Relaxed structures: Fm-3m LaSe(100) on Fm-3m TiN(100)

5 cells of LaSe(100) on 10 of TiN(100), with [031] along [01-2]; the film is strained by −1.6% and −1.6% in the plane and +0.6% along its normal. The learned potential PET-MAD placed the film on the substrate, for up to three pairs of terminations. DFT then relaxed up to 6 Å on each side of the interface, with the rest of the substrate held and the rest of the film rigid, and the same atoms of each slab alone.

The interface (20 La, 60 N, 20 Se and 60 Ti atoms), relaxed in r2SCAN+rVV10:
160
Lattice="2.9929 8.9787 0 -8.9787 2.9929 0 0 0 35.84" pbc="T T F"
N -8.977 2.992 6.519
N -5.984 2.992 6.519
N -2.991 2.992 6.519
N 0.001 2.992 6.519
N -5.984 5.985 6.519
N -2.991 5.985 6.519
N 0.001 5.985 6.519
N -5.984 8.978 6.519
N -2.991 8.978 6.519
N 0.001 8.978 6.519
Ti -1.496 1.494 6.701
Ti -7.482 4.487 6.701
Ti -4.489 4.487 6.701
Ti -1.496 4.487 6.701
Ti 1.497 4.487 6.701
Ti -4.489 7.48 6.701
Ti -1.496 7.48 6.701
Ti 1.497 7.48 6.701
Ti -4.489 10.473 6.701
Ti -1.496 10.473 6.701
N -1.497 1.495 8.682
Ti -5.988 2.991 8.702
Ti -2.995 2.991 8.702
Ti -0.002 2.991 8.702
N -7.482 4.488 8.682
N -4.49 4.488 8.682
N -1.497 4.488 8.682
N 1.496 4.488 8.682
Ti -5.988 5.984 8.702
Ti -2.995 5.984 8.702
Ti -0.002 5.984 8.702
N -4.49 7.48 8.682
N -1.497 7.481 8.682
N 1.496 7.481 8.682
Ti -5.988 8.977 8.702
Ti -2.995 8.977 8.702
Ti -0.002 8.977 8.702
Ti 2.991 8.977 8.702
N -4.49 10.473 8.682
N -1.497 10.473 8.682
Ti -1.499 1.496 10.782
N -5.986 2.992 10.812
N -2.993 2.992 10.812
N 0 2.992 10.812
Ti -7.485 4.489 10.782
Ti -4.492 4.489 10.782
Ti -1.499 4.489 10.782
Ti 1.494 4.489 10.782
N -5.986 5.984 10.812
N -2.993 5.984 10.812
N 0 5.984 10.812
Ti -4.492 7.482 10.782
Ti -1.499 7.482 10.782
Ti 1.494 7.482 10.782
N -5.986 8.977 10.812
N -2.993 8.977 10.812
N 0 8.977 10.812
N 2.992 8.977 10.812
Ti -4.492 10.475 10.782
Ti -1.499 10.475 10.782
N -7.485 4.489 12.833
N -1.509 1.497 12.874
Ti -5.99 2.982 12.912
Ti -2.995 2.992 12.933
Ti -0.001 3.003 12.913
N -4.482 4.487 12.873
N -1.501 4.492 12.893
N 1.495 4.499 12.874
Ti -5.977 5.983 12.912
N -4.488 7.484 12.893
N -1.499 7.482 12.922
N 1.49 7.479 12.893
Ti -5.989 8.978 12.933
Ti 2.98 8.98 12.912
N -4.493 10.465 12.873
N -1.496 10.471 12.893
Ti -2.982 6.001 12.957
Ti -0.018 5.999 12.957
Ti -2.979 8.965 12.957
Ti -0.016 8.962 12.957
Ti -7.486 4.489 14.885
N -0.013 0.007 14.961
Ti -1.533 1.512 14.975
N -5.997 2.982 14.959
N -2.996 2.992 15.01
N 0.006 3.002 14.961
Ti -4.458 4.472 14.972
Ti -1.493 4.499 15.025
N -5.978 5.976 14.959
Ti -7.469 7.515 14.974
Ti -4.481 7.475 15.024
Ti 1.482 7.487 15.026
N -5.989 8.978 15.01
Ti -4.509 10.44 14.973
Ti -1.505 10.462 15.024
N -2.988 5.988 15.069
N -0.006 5.992 15.071
Ti -1.499 7.481 15.112
N -2.992 8.97 15.069
N -0.01 8.974 15.07
Ti 0.018 0.079 16.902
Ti -6.068 3.011 16.899
Ti 0.078 2.972 16.902
Ti -6.007 5.904 16.9
Ti -2.998 2.992 16.996
N -7.484 4.488 17.009
Ti -5.988 8.977 16.996
Ti -3.06 5.913 17.098
Ti 0.069 5.922 17.101
Ti -3.069 9.04 17.097
Ti 0.059 9.05 17.101
N -1.457 1.553 17.186
N -4.535 4.432 17.181
N -7.428 7.438 17.185
N -4.548 10.517 17.182
N -4.531 1.538 17.256
N -1.462 4.446 17.257
N -4.535 7.443 17.256
N 1.536 7.519 17.258
N -1.5 7.481 17.361
La -4.928 2.717 19.748
La -1.086 3.258 19.743
La -5.732 7.054 19.745
La -6.274 10.896 19.747
La -1.513 7.478 19.875
Se -7.498 4.483 20.128
Se -3.354 5.221 20.131
Se 0.744 5.636 20.131
Se -3.77 9.32 20.131
Se 0.33 9.734 20.131
Se -5.108 2.687 22.989
Se -0.914 3.288 22.989
Se -5.704 6.876 22.989
Se 2.675 8.077 22.989
La -7.501 4.484 23.082
La -3.312 5.079 23.133
La 0.884 5.679 23.133
Se -1.515 7.477 23.055
La -3.913 9.274 23.133
La 0.283 9.875 23.133
Se -7.501 4.487 26.114
Se -3.311 5.085 26.114
Se 0.879 5.684 26.114
Se -3.91 9.275 26.114
Se 0.28 9.874 26.114
La -5.107 2.689 26.161
La -0.916 3.288 26.161
La -5.705 6.879 26.161
La -1.515 7.478 26.161
La 2.675 8.076 26.161
La -7.502 4.489 29.026
La -3.312 5.088 29.026
La 0.878 5.686 29.026
La -3.911 9.278 29.026
La 0.279 9.876 29.026
Se -5.107 2.694 29.34
Se -0.917 3.292 29.34
Se -5.705 6.884 29.34
Se -1.515 7.482 29.34
Se 2.675 8.081 29.34

The strained slab of Fm-3m LaSe(100) alone (20 La and 20 Se atoms), relaxed in r2SCAN+rVV10:
40
Lattice="2.9929 8.9787 0 -8.9787 2.9929 0 0 0 23.04" pbc="T T F"
Se -7.511 4.485 6.73
Se -3.321 5.084 6.73
Se 0.869 5.683 6.73
Se -3.92 9.274 6.73
Se 0.27 9.873 6.73
La -5.117 2.69 7.078
La -0.927 3.288 7.078
La -5.716 6.88 7.078
La -1.526 7.478 7.078
La 2.665 8.077 7.078
La -7.511 4.484 9.881
La -3.321 5.083 9.881
La 0.869 5.681 9.881
La -3.92 9.273 9.881
La 0.27 9.871 9.881
Se -5.117 2.688 10.035
Se -0.927 3.287 10.035
Se -5.715 6.878 10.035
Se -1.525 7.477 10.035
Se 2.665 8.076 10.035
Se -7.511 4.484 13.01
Se -3.321 5.082 13.01
Se 0.869 5.681 13.01
Se -3.92 9.272 13.01
Se 0.27 9.871 13.01
La -5.117 2.687 13.057
La -0.926 3.285 13.057
La -5.715 6.877 13.057
La -1.525 7.475 13.057
La 2.665 8.074 13.057
La -7.512 4.486 15.923
La -3.322 5.085 15.923
La 0.868 5.684 15.923
La -3.921 9.275 15.923
La 0.269 9.874 15.923
Se -5.117 2.691 16.237
Se -0.927 3.29 16.237
Se -5.715 6.881 16.237
Se -1.525 7.48 16.237
Se 2.665 8.078 16.237
